Relaxed surfaces of NiCrSeO7 (P21)

Miller indices refer to the conventional cell with roughly a = 5.0 Å, b = 8.2 Å, c = 7.5 Å, beta = 105.5°. A slab's termination, or an adsorbate's site, needn't be the most stable one. Unless it was free, the lattice is the bulk crystal's, which may come from another functional.

A (001) slab with H2O added as an adsorbate (8 Cr, 2 H, 8 Ni, 57 O and 8 Se atoms), relaxed in r2SCAN+U with the first 26 atoms held:
83
Lattice="5.0234 8.1475 0 -5.0234 8.1475 0 0 0 29.8572" pbc="T T F"
O 2.054 4.584 5.865
O 2.044 12.733 5.864
Cr 1.959 3.878 7.253
O -2.113 10.712 7.316
O 2.901 10.714 7.317
Cr 1.955 12.032 7.255
O 0.401 3.513 7.584
O 0.4 11.676 7.601
O -2.414 5.049 8.487
O 2.596 5.043 8.492
Ni -0.629 2.167 8.572
Ni -0.628 10.317 8.58
O -1.556 8.653 9.205
O 3.465 8.656 9.206
O -3.934 9.913 9.538
O 1.09 9.92 9.551
Se -2.963 8.713 10.031
Se 2.061 8.717 10.038
O -1.227 3.24 10.133
Se -1.973 4.694 10.109
O -3.674 7.254 10.114
O 1.35 7.259 10.12
O -1.24 11.381 10.14
Se -1.98 12.838 10.114
O -0.991 5.93 10.489
O -0.995 14.072 10.49
O 1.69 4.603 11.02
O 1.696 12.748 11.013
O -2.565 9.187 11.65
Ni 0.62 6.16 11.7
O 2.464 9.191 11.655
Ni 0.623 14.303 11.695
O -0.387 7.705 12.547
O 4.641 7.7 12.536
O -2.849 6.814 12.934
O 2.176 6.815 12.935
Cr -1.905 8.11 12.918
Cr 3.126 8.107 12.916
O -0.134 4.886 13.069
O -0.124 13.046 13.084
O -1.956 8.972 14.275
O 3.089 8.966 14.273
O 0.779 2.739 14.422
Cr -0.174 4.031 14.429
O 0.777 10.893 14.426
Cr -0.17 12.188 14.442
O -1.689 3.621 14.804
O -1.687 11.783 14.814
O 0.472 5.122 15.684
Ni -2.704 10.24 15.663
Ni 2.345 10.231 15.655
O 0.496 13.273 15.705
O 1.261 8.686 16.329
O -3.762 8.679 16.371
O -1.081 1.834 16.885
O -1.076 10.02 16.855
O 1.624 3.225 17.24
O -0.837 7.33 17.21
Se -0.093 8.783 17.229
O 1.644 11.344 17.226
Se -0.093 0.606 17.279
Se 0.909 4.685 17.304
O 4.209 7.294 17.314
Se 0.919 12.795 17.313
O 1.886 5.905 17.721
O -3.147 5.854 17.818
O -0.487 4.615 18.152
O -0.468 12.708 18.164
Ni -1.428 6.265 18.772
O 0.368 1.004 18.894
Ni 3.541 6.179 18.886
O 0.341 9.15 18.854
O -2.453 7.625 19.755
O 2.541 7.651 19.795
O 0.059 6.668 20.039
Cr -4 7.998 20.125
Cr 0.984 8 20.104
H -1.663 12.104 20.103
O 0.073 14.834 20.109
O 2.891 4.783 20.277
H -1.9 13.187 21.176
O -4.054 8.727 21.508
O 0.862 8.716 21.491

A (001) slab with NH3 added as an adsorbate (8 Cr, 3 H, 1 N, 8 Ni, 56 O and 8 Se atoms), relaxed in r2SCAN+U with the first 26 atoms held:
84
Lattice="5.0234 8.1475 0 -5.0234 8.1475 0 0 0 29.8572" pbc="T T F"
O 2.054 4.584 5.865
O 2.044 12.733 5.864
Cr 1.959 3.878 7.253
O -2.113 10.712 7.316
O 2.901 10.714 7.317
Cr 1.955 12.032 7.255
O 0.401 3.513 7.584
O 0.4 11.676 7.601
O -2.414 5.049 8.487
O 2.596 5.043 8.492
Ni -0.629 2.167 8.572
Ni -0.628 10.317 8.58
O -1.556 8.653 9.205
O 3.465 8.656 9.206
O -3.934 9.913 9.538
O 1.09 9.92 9.551
Se -2.963 8.713 10.031
Se 2.061 8.717 10.038
O -1.227 3.24 10.133
Se -1.973 4.694 10.109
O -3.674 7.254 10.114
O 1.35 7.259 10.12
O -1.24 11.381 10.14
Se -1.98 12.838 10.114
O -0.991 5.93 10.489
O -0.995 14.072 10.49
O 1.691 4.604 11.022
O 1.695 12.749 11.011
O -2.567 9.187 11.649
Ni 0.622 6.161 11.701
O 2.466 9.191 11.654
Ni 0.623 14.305 11.692
O -0.384 7.707 12.535
O 4.64 7.7 12.544
O -2.846 6.81 12.93
O 2.175 6.819 12.939
Cr -1.902 8.108 12.912
Cr 3.125 8.112 12.92
O -0.122 4.904 13.091
O -0.131 13.029 13.057
O -1.945 8.964 14.271
O 3.081 8.975 14.276
O 0.783 2.754 14.432
O 0.79 10.891 14.417
Cr -0.168 12.178 14.42
Cr -0.161 4.051 14.453
O -1.677 3.644 14.829
O -1.681 11.764 14.798
O 0.511 5.134 15.713
Ni -2.671 10.235 15.659
Ni 2.325 10.239 15.659
O 0.471 13.281 15.672
O -3.752 8.694 16.34
O 1.268 8.675 16.359
O -1.074 1.875 16.853
O -1.071 9.969 16.886
Se -0.089 0.641 17.23
O 1.665 3.207 17.229
O 4.198 7.331 17.21
O 1.635 11.381 17.227
Se 0.937 4.657 17.324
O -0.792 7.284 17.348
Se -0.079 8.744 17.281
Se 0.924 12.843 17.283
O -3.118 5.909 17.71
O 1.901 5.863 17.82
O -0.443 4.562 18.181
O -0.458 12.769 18.158
Ni 3.619 6.271 18.778
O 0.327 1.007 18.861
Ni -1.477 6.157 18.939
O 0.407 9.165 18.887
O 2.607 7.635 19.761
O -2.478 7.695 19.785
O 0.105 14.794 20.05
H -1.867 3.894 20.109
O 0.102 6.719 20.128
Cr -4.033 8.017 20.104
Cr 1.06 8.021 20.126
N -2.135 4.839 20.369
H 1.886 13 20.53
H -1.68 5.055 21.252
O -4.157 8.727 21.494
O 1.01 8.774 21.499

A (001) slab with NH3 added as an adsorbate (8 Cr, 3 H, 1 N, 8 Ni, 56 O and 8 Se atoms), relaxed in r2SCAN+U with the first 26 atoms held:
84
Lattice="5.0234 8.1475 0 -5.0234 8.1475 0 0 0 29.8572" pbc="T T F"
O 2.054 4.584 5.865
O 2.044 12.733 5.864
Cr 1.959 3.878 7.253
O -2.113 10.712 7.316
O 2.901 10.714 7.317
Cr 1.955 12.032 7.255
O 0.401 3.513 7.584
O 0.4 11.676 7.601
O -2.414 5.049 8.487
O 2.596 5.043 8.492
Ni -0.629 2.167 8.572
Ni -0.628 10.317 8.58
O -1.556 8.653 9.205
O 3.465 8.656 9.206
O -3.934 9.913 9.538
O 1.09 9.92 9.551
Se -2.963 8.713 10.031
Se 2.061 8.717 10.038
O -1.227 3.24 10.133
Se -1.973 4.694 10.109
O -3.674 7.254 10.114
O 1.35 7.259 10.12
O -1.24 11.381 10.14
Se -1.98 12.838 10.114
O -0.991 5.93 10.489
O -0.995 14.072 10.49
O 1.691 4.603 11.021
O 1.695 12.748 11.012
O -2.567 9.187 11.65
Ni 0.622 6.16 11.701
O 2.467 9.191 11.655
Ni 0.622 14.303 11.693
O -0.386 7.706 12.537
O 4.64 7.698 12.545
O -2.847 6.81 12.931
O 2.174 6.817 12.937
Cr -1.903 8.107 12.913
Cr 3.124 8.11 12.92
O -0.117 4.91 13.101
O -0.141 13.024 13.054
O -1.947 8.965 14.272
O 3.08 8.97 14.277
O 0.78 2.753 14.439
O 0.783 10.887 14.413
Cr -0.175 12.175 14.417
Cr -0.165 4.048 14.457
O -1.685 3.638 14.817
O -1.685 11.762 14.803
O 0.495 5.125 15.727
Ni -2.675 10.23 15.663
Ni 2.319 10.237 15.655
O 0.469 13.28 15.666
O -3.759 8.689 16.341
O 1.261 8.673 16.359
O -1.08 1.871 16.848
O -1.079 9.965 16.896
Se -0.098 0.637 17.228
O 1.654 3.196 17.234
O 4.19 7.327 17.21
O 1.628 11.381 17.222
Se 0.927 4.647 17.336
Se -0.083 8.741 17.286
Se 0.919 12.844 17.277
O -0.792 7.279 17.353
O -3.122 5.911 17.701
O 1.896 5.849 17.831
O -0.448 4.557 18.2
O -0.46 12.768 18.156
Ni 3.617 6.266 18.78
O 0.311 1.005 18.859
Ni -1.489 6.162 18.941
O 0.409 9.16 18.89
O 2.602 7.623 19.771
O -2.48 7.71 19.78
H -2.053 3.893 20.069
O 0.092 6.715 20.131
Cr -4.039 8.021 20.101
Cr 1.055 8.014 20.132
O 0.11 14.791 20.05
N -2.187 4.854 20.365
H 1.849 13.136 20.567
H -1.674 4.98 21.231
O -4.165 8.732 21.49
O 1.004 8.768 21.503

A (001) slab (8 Cr, 8 Ni, 56 O and 8 Se atoms), relaxed in r2SCAN+U with the first 26 atoms held:
80
Lattice="5.0234 8.1475 0 -5.0234 8.1475 0 0 0 29.8572" pbc="T T F"
O 2.054 4.584 5.865
O 2.044 12.733 5.864
Cr 1.959 3.878 7.253
O -2.113 10.712 7.316
O 2.901 10.714 7.317
Cr 1.955 12.032 7.255
O 0.401 3.513 7.584
O 0.4 11.676 7.601
O -2.414 5.049 8.487
O 2.596 5.043 8.492
Ni -0.629 2.167 8.572
Ni -0.628 10.317 8.58
O -1.556 8.653 9.205
O 3.465 8.656 9.206
O -3.934 9.913 9.538
O 1.09 9.92 9.551
Se -2.963 8.713 10.031
Se 2.061 8.717 10.038
O -1.227 3.24 10.133
Se -1.973 4.694 10.109
O -3.674 7.254 10.114
O 1.35 7.259 10.12
O -1.24 11.381 10.14
Se -1.98 12.838 10.114
O -0.991 5.93 10.489
O -0.995 14.072 10.49
O 1.691 4.603 11.021
O 1.696 12.749 11.013
O -2.566 9.188 11.649
Ni 0.622 6.161 11.7
O 2.465 9.191 11.654
Ni 0.623 14.303 11.696
O -0.384 7.707 12.538
O 4.641 7.701 12.54
O -2.846 6.814 12.932
O 2.176 6.817 12.938
Cr -1.902 8.11 12.913
Cr 3.126 8.11 12.918
O -0.13 4.9 13.086
O -0.126 13.043 13.082
O -1.946 8.972 14.269
O 3.086 8.972 14.274
O 0.776 2.743 14.42
Cr -0.171 4.038 14.441
O 0.777 10.887 14.421
Cr -0.169 12.182 14.439
O -1.687 3.632 14.819
O -1.686 11.778 14.815
O 0.494 5.116 15.705
Ni -2.694 10.232 15.656
Ni 2.331 10.232 15.658
O 0.493 13.262 15.704
O -3.764 8.676 16.338
O 1.26 8.674 16.338
O -1.079 1.853 16.866
O -1.078 9.999 16.862
Se -0.094 0.618 17.244
O 1.604 3.183 17.239
O -0.837 7.31 17.219
O 4.187 7.31 17.22
Se -0.094 8.765 17.243
O 1.603 11.329 17.24
Se 0.891 4.64 17.322
Se 0.891 12.787 17.321
O -3.164 5.84 17.818
O 1.859 5.84 17.82
O -0.515 4.58 18.149
O -0.516 12.728 18.148
Ni -1.442 6.242 18.779
Ni 3.581 6.243 18.78
O 0.35 0.973 18.866
O 0.349 9.12 18.865
O -2.474 7.594 19.762
O 2.549 7.595 19.763
O 0.043 6.641 20.043
O 0.043 14.788 20.043
Cr -4.03 7.955 20.102
Cr 0.993 7.956 20.102
O -4.119 8.66 21.491
O 0.903 8.662 21.49
